Relaxed structures from a DFT study of an adlayer of atomic O on Si-terminated C54-TiSi2(111)

They can include metastable forms and reference structures, such as a clean host or a free molecule. Learned potentials proposed many of the starting structures, and made any amorphous part.

A slab (OSi48Ti24), relaxed in rev-vdW-DF2 with the first 30 atoms held:
73
Lattice="11.8869 0 0 -3.2621 11.4608 0 0 0 22.5" pbc="T T F"
Si 0.07 2.651 6
Si 6.014 2.651 6
Si 2.945 6.471 6
Si 8.889 6.471 6
Si -0.123 10.292 6
Si 5.82 10.292 6
Si 3.042 1.896 6.934
Si 8.986 1.896 6.934
Si -0.026 5.716 6.934
Si 5.917 5.716 6.934
Si 2.849 9.536 6.934
Si 8.792 9.536 6.934
Ti 5.072 0.384 7.256
Ti 11.016 0.384 7.256
Ti 2.004 4.204 7.256
Ti 7.947 4.204 7.256
Ti -1.065 8.024 7.256
Ti 4.879 8.024 7.256
Ti -0.968 3.448 8.19
Ti 4.975 3.448 8.19
Ti 1.907 7.269 8.19
Ti 7.85 7.269 8.19
Ti -1.162 11.089 8.19
Ti 4.782 11.089 8.19
Si 1.062 1.936 8.512
Si 7.005 1.936 8.512
Si 3.937 5.757 8.512
Si 9.88 5.757 8.512
Si 0.868 9.577 8.512
Si 6.812 9.577 8.512
Si 3.988 1.205 9.45
Si 0.946 5.029 9.445
Si 3.786 8.875 9.443
Si 9.94 1.209 9.454
Si 6.879 5.026 9.46
Si -2.148 8.844 9.466
Si 2.914 3.445 9.723
Si 8.864 3.452 9.724
Si -0.155 7.26 9.732
Si 5.774 7.266 9.707
Si 2.722 11.107 9.741
Si 8.679 11.095 9.726
Si -0.033 2.696 10.532
Si 5.875 2.706 10.538
Si 2.819 6.533 10.523
Si -0.254 10.328 10.54
Si 8.774 6.535 10.59
Si 5.689 10.34 10.561
Ti 1.996 1.175 11.124
Ti 7.917 1.199 11.113
Ti -1.052 4.985 11.088
Ti 4.846 5.014 11.111
Ti 1.788 8.829 11.127
Ti 7.704 8.833 11.22
Ti 4.883 0.455 11.885
Ti 10.907 0.451 11.876
Ti 7.861 4.226 11.918
Ti 1.877 4.281 11.887
Ti -1.221 8.066 11.909
Ti 4.797 8.146 11.911
Si 9.794 2.72 12.224
Si 6.737 6.378 12.226
Si 3.82 2.757 12.259
Si 0.743 6.563 12.275
Si -2.334 10.368 12.287
Si 3.549 10.393 12.278
O 6.598 7.954 12.796
Si 0.235 2.61 12.894
Si 6.166 2.569 12.889
Si 9.24 6.222 12.916
Si 3.099 6.466 12.868
Si 0.002 10.229 12.899
Si 5.739 10.724 12.938

A slab (OSi48Ti24), relaxed in rev-vdW-DF2 with the first 30 atoms held:
73
Lattice="11.8869 0 0 -3.2621 11.4608 0 0 0 22.5" pbc="T T F"
Si 0.07 2.651 6
Si 6.014 2.651 6
Si 2.945 6.471 6
Si 8.889 6.471 6
Si -0.123 10.292 6
Si 5.82 10.292 6
Si 3.042 1.896 6.934
Si 8.986 1.896 6.934
Si -0.026 5.716 6.934
Si 5.917 5.716 6.934
Si 2.849 9.536 6.934
Si 8.792 9.536 6.934
Ti 5.072 0.384 7.256
Ti 11.016 0.384 7.256
Ti 2.004 4.204 7.256
Ti 7.947 4.204 7.256
Ti -1.065 8.024 7.256
Ti 4.879 8.024 7.256
Ti -0.968 3.448 8.19
Ti 4.975 3.448 8.19
Ti 1.907 7.269 8.19
Ti 7.85 7.269 8.19
Ti -1.162 11.089 8.19
Ti 4.782 11.089 8.19
Si 1.062 1.936 8.512
Si 7.005 1.936 8.512
Si 3.937 5.757 8.512
Si 9.88 5.757 8.512
Si 0.868 9.577 8.512
Si 6.812 9.577 8.512
Si 0.935 5.039 9.448
Si -2.154 8.87 9.44
Si 3.997 1.207 9.455
Si 9.932 1.209 9.453
Si 6.882 5.03 9.453
Si 3.8 8.848 9.456
Si 2.922 3.452 9.73
Si 8.852 3.453 9.718
Si -0.179 7.285 9.733
Si 5.792 7.264 9.714
Si 2.73 11.096 9.731
Si 8.67 11.108 9.718
Si -0.037 2.682 10.537
Si 5.879 2.691 10.548
Si 2.839 6.528 10.547
Si -0.226 10.359 10.527
Si 5.684 10.35 10.53
Si 8.785 6.549 10.621
Ti 2 1.184 11.121
Ti 7.927 1.179 11.121
Ti -1.076 4.968 11.063
Ti 4.88 5.005 11.121
Ti 7.707 8.848 11.06
Ti 1.801 8.829 11.156
Ti 4.943 0.445 11.895
Ti 10.876 0.428 11.887
Ti 1.869 4.248 11.901
Ti 7.83 4.236 11.915
Ti 4.76 8.068 11.89
Si 0.796 6.537 12.149
Ti -1.26 8.034 12.078
Si 9.779 2.703 12.21
Si 6.775 6.585 12.205
Si -2.314 10.404 12.233
Si 3.834 2.745 12.264
Si 3.635 10.382 12.255
Si 0.216 2.582 12.902
Si 6.173 2.596 12.911
Si 3.111 6.401 12.913
Si 5.974 10.221 12.886
Si 0.007 10.251 12.879
Si 9.12 6.002 13.061
O -2.009 7.31 13.688

A slab (OSi48Ti24), relaxed in rev-vdW-DF2 with the first 30 atoms held:
73
Lattice="11.8869 0 0 -3.2621 11.4608 0 0 0 22.5" pbc="T T F"
Si 0.07 2.651 6
Si 6.014 2.651 6
Si 2.945 6.471 6
Si 8.889 6.471 6
Si -0.123 10.292 6
Si 5.82 10.292 6
Si 3.042 1.896 6.934
Si 8.986 1.896 6.934
Si -0.026 5.716 6.934
Si 5.917 5.716 6.934
Si 2.849 9.536 6.934
Si 8.792 9.536 6.934
Ti 5.072 0.384 7.256
Ti 11.016 0.384 7.256
Ti 2.004 4.204 7.256
Ti 7.947 4.204 7.256
Ti -1.065 8.024 7.256
Ti 4.879 8.024 7.256
Ti -0.968 3.448 8.19
Ti 4.975 3.448 8.19
Ti 1.907 7.269 8.19
Ti 7.85 7.269 8.19
Ti -1.162 11.089 8.19
Ti 4.782 11.089 8.19
Si 1.062 1.936 8.512
Si 7.005 1.936 8.512
Si 3.937 5.757 8.512
Si 9.88 5.757 8.512
Si 0.868 9.577 8.512
Si 6.812 9.577 8.512
Si 6.86 5.022 9.439
Si 3.999 1.207 9.457
Si 9.942 1.215 9.462
Si 0.939 5.028 9.458
Si -2.143 8.843 9.462
Si 3.803 8.855 9.459
Si 2.925 3.448 9.733
Si 8.86 3.458 9.731
Si -0.155 7.264 9.726
Si 5.784 7.281 9.709
Si 2.733 11.095 9.733
Si 8.672 11.092 9.738
Si -0.038 2.699 10.545
Si 5.902 2.703 10.53
Si 2.829 6.53 10.537
Si -0.24 10.341 10.535
Si 5.696 10.357 10.538
Si 8.745 6.531 10.599
Ti 1.997 1.175 11.131
Ti 7.941 1.192 11.145
Ti -1.072 4.994 11.114
Ti 4.861 4.999 11.107
Ti 1.795 8.823 11.125
Ti 7.728 8.832 11.109
Ti 4.929 0.44 11.896
Ti 10.874 0.451 11.904
Ti 1.868 4.264 11.893
Ti 7.809 4.269 11.921
Ti -1.177 8.096 11.907
Ti 4.752 8.081 11.891
Si 9.775 2.753 12.244
Si 0.773 6.564 12.237
Si 6.708 6.572 12.234
Si 3.805 2.742 12.265
Si -2.343 10.37 12.268
Si 3.626 10.381 12.259
Si 0.221 2.597 12.908
Si 6.135 2.596 12.884
Si 3.109 6.398 12.892
Si 5.972 10.225 12.894
Si 0 10.263 12.894
Si 9.342 6.333 12.974
O 7.781 5.783 13.455

A slab (OSi48Ti24), relaxed in rev-vdW-DF2 with the first 30 atoms held:
73
Lattice="11.8869 0 0 -3.2621 11.4608 0 0 0 22.5" pbc="T T F"
Si 0.07 2.651 6
Si 6.014 2.651 6
Si 2.945 6.471 6
Si 8.889 6.471 6
Si -0.123 10.292 6
Si 5.82 10.292 6
Si 3.042 1.896 6.934
Si 8.986 1.896 6.934
Si -0.026 5.716 6.934
Si 5.917 5.716 6.934
Si 2.849 9.536 6.934
Si 8.792 9.536 6.934
Ti 5.072 0.384 7.256
Ti 11.016 0.384 7.256
Ti 2.004 4.204 7.256
Ti 7.947 4.204 7.256
Ti -1.065 8.024 7.256
Ti 4.879 8.024 7.256
Ti -0.968 3.448 8.19
Ti 4.975 3.448 8.19
Ti 1.907 7.269 8.19
Ti 7.85 7.269 8.19
Ti -1.162 11.089 8.19
Ti 4.782 11.089 8.19
Si 1.062 1.936 8.512
Si 7.005 1.936 8.512
Si 3.937 5.757 8.512
Si 9.88 5.757 8.512
Si 0.868 9.577 8.512
Si 6.812 9.577 8.512
Si 3.983 1.21 9.464
Si 9.944 1.208 9.459
Si 6.88 5.037 9.464
Si 0.918 5.052 9.454
Si -2.144 8.839 9.454
Si 3.808 8.857 9.454
Si 2.887 3.494 9.7
Si 8.88 3.455 9.746
Si -0.146 7.279 9.725
Si 5.807 7.26 9.742
Si 2.73 11.103 9.724
Si 8.657 11.07 9.725
Si -0.074 2.701 10.523
Si 5.973 2.734 10.524
Si 8.771 6.503 10.538
Si -0.271 10.337 10.538
Si 5.7 10.333 10.544
Si 2.836 6.596 10.6
Ti 1.938 1.157 11.105
Ti 7.947 1.175 11.135
Ti -1.06 5.01 11.139
Ti 7.743 8.804 11.122
Ti 1.764 8.872 11.065
Ti 4.842 4.967 11.24
Ti 4.972 0.361 11.913
Ti 10.884 0.438 11.899
Ti 7.798 4.265 11.899
Ti -1.177 8.054 11.89
Ti 4.757 8.103 11.875
Si 3.885 2.564 11.954
Ti 1.974 4.275 11.959
Si -2.307 10.357 12.249
Si 9.752 2.754 12.287
Si 0.86 6.588 12.306
Si 6.657 6.559 12.329
Si 3.65 10.345 12.255
Si 0.214 2.633 12.865
Si 6.16 2.551 12.894
Si 9.005 6.435 12.893
Si 0.035 10.19 12.897
Si 5.994 10.226 12.903
O 3.601 4.857 13.066
Si 3.167 6.494 13.096

A slab (O3Si48Ti24), relaxed in rev-vdW-DF2 with the first 30 atoms held:
75
Lattice="11.8869 0 0 -3.2621 11.4608 0 0 0 22.5" pbc="T T F"
Si 0.07 2.651 6
Si 6.014 2.651 6
Si 2.945 6.471 6
Si 8.889 6.471 6
Si -0.123 10.292 6
Si 5.82 10.292 6
Si 3.042 1.896 6.934
Si 8.986 1.896 6.934
Si -0.026 5.716 6.934
Si 5.917 5.716 6.934
Si 2.849 9.536 6.934
Si 8.792 9.536 6.934
Ti 5.072 0.384 7.256
Ti 11.016 0.384 7.256
Ti 2.004 4.204 7.256
Ti 7.947 4.204 7.256
Ti -1.065 8.024 7.256
Ti 4.879 8.024 7.256
Ti -0.968 3.448 8.19
Ti 4.975 3.448 8.19
Ti 1.907 7.269 8.19
Ti 7.85 7.269 8.19
Ti -1.162 11.089 8.19
Ti 4.782 11.089 8.19
Si 1.062 1.936 8.512
Si 7.005 1.936 8.512
Si 3.937 5.757 8.512
Si 9.88 5.757 8.512
Si 0.868 9.577 8.512
Si 6.812 9.577 8.512
Si 9.93 1.217 9.416
Si 0.914 5.046 9.439
Si 3.805 8.844 9.435
Si 4.011 1.202 9.459
Si 6.858 5.02 9.461
Si -2.133 8.853 9.453
Si 2.907 3.443 9.706
Si 8.857 3.453 9.718
Si -0.147 7.283 9.745
Si 5.796 7.274 9.706
Si 2.732 11.09 9.715
Si 8.632 11.091 9.712
Si -0.041 2.729 10.509
Si 8.757 6.486 10.545
Si 5.892 2.731 10.589
Si 2.792 6.504 10.555
Si 5.729 10.349 10.64
Si -0.226 10.358 10.55
Ti 7.929 1.185 11.007
Ti 1.979 1.202 11.116
Ti -1.084 5.003 11.109
Ti 1.819 8.842 11.118
Ti 7.753 8.784 11.134
Ti 4.81 5.012 11.214
Ti 5.032 0.372 11.929
Ti 7.792 4.237 11.902
Ti 1.941 4.309 11.901
Ti 4.735 8.035 11.857
Ti -1.238 8.072 11.895
Ti 10.866 0.449 12.034
Si -2.237 10.382 12.126
Si 3.894 2.542 12.22
Si 9.757 2.762 12.236
Si 6.69 6.513 12.222
Si 3.817 10.389 12.239
Si 0.669 6.544 12.281
Si 0.218 2.672 12.848
O 3.739 4.114 12.8
Si 6.411 2.366 12.907
Si 9.035 6.377 12.907
Si 2.847 6.872 12.938
Si 0.082 10.162 12.912
Si 6.579 9.707 13.189
O 4.893 9.554 13.424
O 7.009 11.206 13.694

A slab (O3Si48Ti24), relaxed in rev-vdW-DF2 with the first 30 atoms held:
75
Lattice="11.8869 0 0 -3.2621 11.4608 0 0 0 22.5" pbc="T T F"
Si 0.07 2.651 6
Si 6.014 2.651 6
Si 2.945 6.471 6
Si 8.889 6.471 6
Si -0.123 10.292 6
Si 5.82 10.292 6
Si 3.042 1.896 6.934
Si 8.986 1.896 6.934
Si -0.026 5.716 6.934
Si 5.917 5.716 6.934
Si 2.849 9.536 6.934
Si 8.792 9.536 6.934
Ti 5.072 0.384 7.256
Ti 11.016 0.384 7.256
Ti 2.004 4.204 7.256
Ti 7.947 4.204 7.256
Ti -1.065 8.024 7.256
Ti 4.879 8.024 7.256
Ti -0.968 3.448 8.19
Ti 4.975 3.448 8.19
Ti 1.907 7.269 8.19
Ti 7.85 7.269 8.19
Ti -1.162 11.089 8.19
Ti 4.782 11.089 8.19
Si 1.062 1.936 8.512
Si 7.005 1.936 8.512
Si 3.937 5.757 8.512
Si 9.88 5.757 8.512
Si 0.868 9.577 8.512
Si 6.812 9.577 8.512
Si 9.934 1.213 9.434
Si 0.901 5.044 9.433
Si -2.154 8.839 9.436
Si 4.014 1.211 9.463
Si 6.878 5.022 9.46
Si 3.814 8.842 9.454
Si 2.882 3.459 9.718
Si 8.879 3.461 9.726
Si -0.15 7.293 9.723
Si 5.804 7.267 9.724
Si 2.728 11.081 9.73
Si 8.64 11.1 9.684
Si 5.936 2.718 10.548
Si 2.841 6.532 10.527
Si 8.764 6.539 10.526
Si 5.682 10.337 10.54
Si -0.249 10.338 10.602
Si -0.046 2.728 10.651
Ti 1.99 1.165 11.092
Ti 7.974 1.189 11.132
Ti -1.105 5.032 11.069
Ti 4.872 5.005 11.147
Ti 1.806 8.809 11.117
Ti 7.727 8.823 11.104
Ti 4.985 0.433 11.917
Ti 10.834 0.387 11.879
Ti 7.854 4.229 11.902
Ti -1.206 8.08 11.909
Ti 4.762 8.072 11.879
Si 3.881 2.713 12.112
Ti 1.835 4.249 12.054
Si 0.751 6.583 12.226
Si -2.288 10.367 12.159
Si 3.667 10.369 12.235
Si 9.932 2.767 12.274
Si 6.709 6.541 12.252
Si 6.193 2.578 12.916
Si 9.052 6.378 12.877
Si 3.075 6.459 12.879
Si 5.995 10.161 12.901
Si 0.334 10.13 12.987
Si 0.837 2.023 13.18
O 11.033 1.865 13.421
O -1.256 9.633 13.434
O 1.25 3.524 13.704

A slab (O3Si48Ti24), relaxed in rev-vdW-DF2 with the first 30 atoms held:
75
Lattice="11.8869 0 0 -3.2621 11.4608 0 0 0 22.5" pbc="T T F"
Si 0.07 2.651 6
Si 6.014 2.651 6
Si 2.945 6.471 6
Si 8.889 6.471 6
Si -0.123 10.292 6
Si 5.82 10.292 6
Si 3.042 1.896 6.934
Si 8.986 1.896 6.934
Si -0.026 5.716 6.934
Si 5.917 5.716 6.934
Si 2.849 9.536 6.934
Si 8.792 9.536 6.934
Ti 5.072 0.384 7.256
Ti 11.016 0.384 7.256
Ti 2.004 4.204 7.256
Ti 7.947 4.204 7.256
Ti -1.065 8.024 7.256
Ti 4.879 8.024 7.256
Ti -0.968 3.448 8.19
Ti 4.975 3.448 8.19
Ti 1.907 7.269 8.19
Ti 7.85 7.269 8.19
Ti -1.162 11.089 8.19
Ti 4.782 11.089 8.19
Si 1.062 1.936 8.512
Si 7.005 1.936 8.512
Si 3.937 5.757 8.512
Si 9.88 5.757 8.512
Si 0.868 9.577 8.512
Si 6.812 9.577 8.512
Si 3.981 1.225 9.43
Si 9.91 1.215 9.425
Si 0.92 5.024 9.445
Si 3.807 8.855 9.425
Si 6.87 5.027 9.451
Si -2.122 8.857 9.454
Si 2.926 3.468 9.711
Si 8.867 3.468 9.721
Si -0.156 7.271 9.72
Si 5.782 7.27 9.704
Si 2.703 11.111 9.733
Si 8.639 11.093 9.717
Si -0.053 2.722 10.512
Si 5.899 2.732 10.518
Si 2.822 6.486 10.532
Si 8.766 6.495 10.549
Si -0.189 10.372 10.622
Si 5.731 10.357 10.642
Ti 1.96 1.209 11.071
Ti 7.905 1.209 11.078
Ti -1.08 4.993 11.111
Ti 4.861 5.001 11.117
Ti 1.841 8.788 11.06
Ti 7.764 8.793 11.128
Ti 1.881 4.236 11.874
Ti 7.814 4.259 11.893
Ti -1.166 8.041 11.924
Ti 4.693 8.007 11.881
Ti 10.87 0.418 12.039
Ti 4.926 0.355 12.082
Si -2.175 10.379 12.118
Si 3.84 2.727 12.223
Si 9.763 2.755 12.223
Si 0.775 6.508 12.2
Si 6.721 6.536 12.183
Si 3.822 10.365 12.213
Si 0.21 2.62 12.86
Si 6.179 2.565 12.862
Si 3.09 6.348 12.905
Si 9.06 6.391 12.917
Si 0.189 9.765 13.066
Si 6.575 9.677 13.199
O 4.886 9.51 13.426
O 0.909 11.092 13.695
O 6.986 11.184 13.693

A slab (O3Si48Ti24), relaxed in rev-vdW-DF2 with the first 30 atoms held:
75
Lattice="11.8869 0 0 -3.2621 11.4608 0 0 0 22.5" pbc="T T F"
Si 0.07 2.651 6
Si 6.014 2.651 6
Si 2.945 6.471 6
Si 8.889 6.471 6
Si -0.123 10.292 6
Si 5.82 10.292 6
Si 3.042 1.896 6.934
Si 8.986 1.896 6.934
Si -0.026 5.716 6.934
Si 5.917 5.716 6.934
Si 2.849 9.536 6.934
Si 8.792 9.536 6.934
Ti 5.072 0.384 7.256
Ti 11.016 0.384 7.256
Ti 2.004 4.204 7.256
Ti 7.947 4.204 7.256
Ti -1.065 8.024 7.256
Ti 4.879 8.024 7.256
Ti -0.968 3.448 8.19
Ti 4.975 3.448 8.19
Ti 1.907 7.269 8.19
Ti 7.85 7.269 8.19
Ti -1.162 11.089 8.19
Ti 4.782 11.089 8.19
Si 1.062 1.936 8.512
Si 7.005 1.936 8.512
Si 3.937 5.757 8.512
Si 9.88 5.757 8.512
Si 0.868 9.577 8.512
Si 6.812 9.577 8.512
Si 3.995 1.2 9.439
Si 6.847 5.036 9.428
Si -2.146 8.841 9.435
Si 9.953 1.224 9.462
Si 0.933 5.031 9.467
Si 3.811 8.848 9.451
Si 2.93 3.455 9.724
Si 8.829 3.462 9.719
Si -0.145 7.281 9.723
Si 5.799 7.284 9.721
Si 2.704 11.086 9.699
Si 8.666 11.098 9.711
Si -0.018 2.734 10.546
Si 2.824 6.532 10.54
Si 8.791 6.548 10.51
Si 5.717 10.333 10.537
Si -0.271 10.351 10.614
Si 5.901 2.71 10.651
Ti 2.016 1.208 11.107
Ti 7.941 1.15 11.136
Ti 4.843 5.021 11.052
Ti 1.788 8.811 11.107
Ti 7.745 8.818 11.102
Ti -1.071 5.021 11.167
Ti 4.91 0.396 11.898
Ti 10.911 0.416 11.899
Ti 1.916 4.233 11.907
Ti -1.172 8.075 11.909
Ti 4.734 8.076 11.888
Ti 7.78 4.253 12.048
Si 9.846 2.722 12.12
Si 3.659 10.348 12.148
Si 0.795 6.539 12.236
Si 6.676 6.585 12.235
Si -2.273 10.384 12.231
Si 3.982 2.76 12.27
Si 0.279 2.534 12.909
Si 3.146 6.359 12.9
Si 8.995 6.46 12.852
Si 5.991 10.201 12.899
Si 0.359 10.051 13.005
Si 6.764 2.054 13.206
O 5.079 1.895 13.444
O -1.233 9.559 13.451
O 7.188 3.557 13.707

A slab (O6Si48Ti24), relaxed in rev-vdW-DF2 with the first 30 atoms held:
78
Lattice="11.8869 0 0 -3.2621 11.4608 0 0 0 22.5" pbc="T T F"
Si 0.07 2.651 6
Si 6.014 2.651 6
Si 2.945 6.471 6
Si 8.889 6.471 6
Si -0.123 10.292 6
Si 5.82 10.292 6
Si 3.042 1.896 6.934
Si 8.986 1.896 6.934
Si -0.026 5.716 6.934
Si 5.917 5.716 6.934
Si 2.849 9.536 6.934
Si 8.792 9.536 6.934
Ti 5.072 0.384 7.256
Ti 11.016 0.384 7.256
Ti 2.004 4.204 7.256
Ti 7.947 4.204 7.256
Ti -1.065 8.024 7.256
Ti 4.879 8.024 7.256
Ti -0.968 3.448 8.19
Ti 4.975 3.448 8.19
Ti 1.907 7.269 8.19
Ti 7.85 7.269 8.19
Ti -1.162 11.089 8.19
Ti 4.782 11.089 8.19
Si 1.062 1.936 8.512
Si 7.005 1.936 8.512
Si 3.937 5.757 8.512
Si 9.88 5.757 8.512
Si 0.868 9.577 8.512
Si 6.812 9.577 8.512
Si 3.985 1.231 9.385
Si 9.95 1.207 9.421
Si 0.871 5.033 9.407
Si 3.822 8.826 9.424
Si 6.874 5.013 9.452
Si -2.155 8.844 9.453
Si 8.852 3.444 9.686
Si 2.884 3.483 9.711
Si -0.168 7.274 9.743
Si 5.816 7.266 9.734
Si 2.686 11.09 9.688
Si 8.658 11.108 9.701
Si 8.699 6.49 10.502
Si 5.735 10.325 10.538
Si -0.076 2.739 10.648
Si 5.928 2.693 10.559
Si 2.9 6.5 10.733
Si -0.177 10.374 10.714
Ti 1.81 8.796 10.926
Ti 1.992 1.211 10.968
Ti -1.14 5.038 11.047
Ti 7.967 1.155 11.072
Ti 4.874 4.938 11.192
Ti 7.732 8.796 11.156
Ti 10.783 0.388 11.873
Ti 7.831 4.212 11.878
Ti 4.755 8.03 11.897
Si 3.732 10.29 12.042
Si -2.254 10.439 12.011
Ti 4.955 0.246 12.146
Si 3.961 2.543 12.144
Ti 1.916 4.182 12.097
Si 0.865 6.492 12.138
Ti -1.143 8.122 12.067
Si 9.85 2.788 12.183
Si 6.672 6.501 12.314
O 3.801 4.133 12.739
Si 9.027 6.389 12.829
Si 6.408 2.369 12.877
Si 6.009 10.127 12.921
O 1.062 0.454 13.049
Si 0.625 2.096 13.053
Si 2.656 7.608 13.327
O 10.872 1.934 13.386
Si 1.003 9.326 13.403
O -0.524 8.792 13.731
O 1.301 3.344 13.787
O 1.18 10.928 13.774

A slab (O6Si48Ti24), relaxed in rev-vdW-DF2 with the first 30 atoms held:
78
Lattice="11.8869 0 0 -3.2621 11.4608 0 0 0 22.5" pbc="T T F"
Si 0.07 2.651 6
Si 6.014 2.651 6
Si 2.945 6.471 6
Si 8.889 6.471 6
Si -0.123 10.292 6
Si 5.82 10.292 6
Si 3.042 1.896 6.934
Si 8.986 1.896 6.934
Si -0.026 5.716 6.934
Si 5.917 5.716 6.934
Si 2.849 9.536 6.934
Si 8.792 9.536 6.934
Ti 5.072 0.384 7.256
Ti 11.016 0.384 7.256
Ti 2.004 4.204 7.256
Ti 7.947 4.204 7.256
Ti -1.065 8.024 7.256
Ti 4.879 8.024 7.256
Ti -0.968 3.448 8.19
Ti 4.975 3.448 8.19
Ti 1.907 7.269 8.19
Ti 7.85 7.269 8.19
Ti -1.162 11.089 8.19
Ti 4.782 11.089 8.19
Si 1.062 1.936 8.512
Si 7.005 1.936 8.512
Si 3.937 5.757 8.512
Si 9.88 5.757 8.512
Si 0.868 9.577 8.512
Si 6.812 9.577 8.512
Si 4.015 1.203 9.428
Si 9.959 1.203 9.429
Si 0.898 5.041 9.436
Si 6.841 5.042 9.436
Si -2.138 8.843 9.432
Si 3.804 8.844 9.431
Si 2.888 3.442 9.719
Si 8.831 3.44 9.719
Si -0.134 7.3 9.72
Si 5.809 7.301 9.721
Si 2.723 11.078 9.686
Si 8.668 11.078 9.687
Si 2.801 6.529 10.548
Si 8.746 6.529 10.549
Si -0.265 10.327 10.53
Si 5.679 10.327 10.531
Si -0.02 2.697 10.652
Si 5.923 2.697 10.651
Ti -1.127 5.038 11.128
Ti 4.816 5.038 11.129
Ti 1.788 8.847 11.095
Ti 7.732 8.847 11.095
Ti 2.064 1.178 11.164
Ti 8.007 1.178 11.164
Ti -1.232 8.1 11.84
Ti 4.711 8.1 11.84
Ti 4.932 0.308 11.857
Ti 10.876 0.308 11.857
Ti 1.91 4.33 12.059
Ti 7.855 4.33 12.059
Si -2.284 10.359 12.188
Si 3.66 10.359 12.187
Si 4.022 2.556 12.333
Si 9.966 2.557 12.334
Si 0.653 6.599 12.286
Si 6.597 6.599 12.286
O 3.859 4.16 12.725
O 9.802 4.161 12.725
Si 2.861 6.859 12.924
Si 8.806 6.86 12.925
Si 5.979 10.15 12.893
Si 0.034 10.152 12.893
Si 0.851 2.096 13.186
Si 6.795 2.096 13.186
O 5.13 1.82 13.482
O 11.073 1.821 13.483
O 1.185 3.617 13.677
O 7.13 3.617 13.677

A slab (O6Si48Ti24), relaxed in rev-vdW-DF2 with the first 30 atoms held:
78
Lattice="11.8869 0 0 -3.2621 11.4608 0 0 0 22.5" pbc="T T F"
Si 0.07 2.651 6
Si 6.014 2.651 6
Si 2.945 6.471 6
Si 8.889 6.471 6
Si -0.123 10.292 6
Si 5.82 10.292 6
Si 3.042 1.896 6.934
Si 8.986 1.896 6.934
Si -0.026 5.716 6.934
Si 5.917 5.716 6.934
Si 2.849 9.536 6.934
Si 8.792 9.536 6.934
Ti 5.072 0.384 7.256
Ti 11.016 0.384 7.256
Ti 2.004 4.204 7.256
Ti 7.947 4.204 7.256
Ti -1.065 8.024 7.256
Ti 4.879 8.024 7.256
Ti -0.968 3.448 8.19
Ti 4.975 3.448 8.19
Ti 1.907 7.269 8.19
Ti 7.85 7.269 8.19
Ti -1.162 11.089 8.19
Ti 4.782 11.089 8.19
Si 1.062 1.936 8.512
Si 7.005 1.936 8.512
Si 3.937 5.757 8.512
Si 9.88 5.757 8.512
Si 0.868 9.577 8.512
Si 6.812 9.577 8.512
Si 4.008 1.191 9.434
Si 9.947 1.224 9.433
Si 6.839 5.026 9.426
Si 0.905 5.052 9.435
Si -2.156 8.839 9.422
Si 3.817 8.834 9.442
Si 2.891 3.44 9.722
Si 8.835 3.465 9.717
Si -0.153 7.298 9.719
Si 5.817 7.29 9.712
Si 2.72 11.064 9.678
Si 8.65 11.103 9.689
Si 8.755 6.55 10.504
Si 5.71 10.323 10.532
Si -0.005 2.745 10.636
Si 2.828 6.524 10.557
Si -0.287 10.338 10.602
Si 5.925 2.674 10.657
Ti 7.992 1.14 11.133
Ti 2.038 1.208 11.133
Ti -1.124 5.047 11.066
Ti 4.839 5.015 11.14
Ti 1.778 8.822 11.086
Ti 7.743 8.826 11.099
Ti 4.965 0.302 11.863
Ti 10.848 0.373 11.876
Ti -1.243 8.1 11.88
Ti 4.774 8.066 11.855
Ti 7.819 4.228 12.04
Ti 1.92 4.319 12.072
Si 3.688 10.317 12.141
Si 9.973 2.745 12.185
Si 0.677 6.587 12.242
Si -2.277 10.394 12.178
Si 4.026 2.532 12.349
Si 6.692 6.564 12.252
O 3.874 4.142 12.724
Si 9.024 6.423 12.843
Si 2.884 6.856 12.936
Si 6.005 10.149 12.899
Si 0.338 10.033 12.99
Si 6.829 2.017 13.221
Si 0.818 2.105 13.166
O 11.02 1.906 13.408
O -1.269 9.603 13.439
O 5.15 1.812 13.495
O 7.223 3.534 13.701
O 1.207 3.602 13.695

A slab (O6Si48Ti24), relaxed in rev-vdW-DF2 with the first 30 atoms held:
78
Lattice="11.8869 0 0 -3.2621 11.4608 0 0 0 22.5" pbc="T T F"
Si 0.07 2.651 6
Si 6.014 2.651 6
Si 2.945 6.471 6
Si 8.889 6.471 6
Si -0.123 10.292 6
Si 5.82 10.292 6
Si 3.042 1.896 6.934
Si 8.986 1.896 6.934
Si -0.026 5.716 6.934
Si 5.917 5.716 6.934
Si 2.849 9.536 6.934
Si 8.792 9.536 6.934
Ti 5.072 0.384 7.256
Ti 11.016 0.384 7.256
Ti 2.004 4.204 7.256
Ti 7.947 4.204 7.256
Ti -1.065 8.024 7.256
Ti 4.879 8.024 7.256
Ti -0.968 3.448 8.19
Ti 4.975 3.448 8.19
Ti 1.907 7.269 8.19
Ti 7.85 7.269 8.19
Ti -1.162 11.089 8.19
Ti 4.782 11.089 8.19
Si 1.062 1.936 8.512
Si 7.005 1.936 8.512
Si 3.937 5.757 8.512
Si 9.88 5.757 8.512
Si 0.868 9.577 8.512
Si 6.812 9.577 8.512
Si 3.98 1.21 9.4
Si 9.944 1.201 9.441
Si 0.893 5.037 9.418
Si 6.875 5.02 9.448
Si -2.145 8.841 9.452
Si 3.823 8.85 9.458
Si 8.858 3.446 9.69
Si 2.86 3.478 9.68
Si -0.156 7.276 9.69
Si 5.808 7.273 9.73
Si 2.688 11.096 9.72
Si 8.676 11.099 9.734
Si 2.837 6.509 10.531
Si 8.729 6.531 10.536
Si 5.936 2.737 10.598
Si 5.74 10.34 10.558
Si -0.061 2.72 10.659
Si -0.211 10.333 10.65
Ti 1.985 1.17 10.973
Ti -1.124 5.018 11.047
Ti 7.958 1.17 11.129
Ti 4.867 5.02 11.092
Ti 1.81 8.763 11.113
Ti 7.784 8.848 11.178
Ti 10.832 0.374 11.892
Ti 7.869 4.254 11.871
Ti -1.225 7.974 11.869
Ti 4.774 8.053 11.902
Ti 4.942 0.409 12.073
Si 3.927 2.736 12.061
Ti 1.876 4.185 12.056
Si 0.786 6.497 12.141
Si 3.704 10.338 12.106
Si 9.87 2.767 12.198
Si 6.707 6.526 12.257
Si -2.1 10.37 12.301
Si 3.131 6.385 12.88
Si 9.059 6.351 12.892
Si 5.992 10.159 12.943
Si 6.495 2.55 12.996
O 1.14 0.499 13.101
Si 0.662 2.114 13.056
Si 0.652 9.642 13.164
O 10.918 1.937 13.409
O 4.889 2.179 13.434
O -1.044 9.505 13.422
O 1.082 11.099 13.736
O 1.355 3.374 13.769
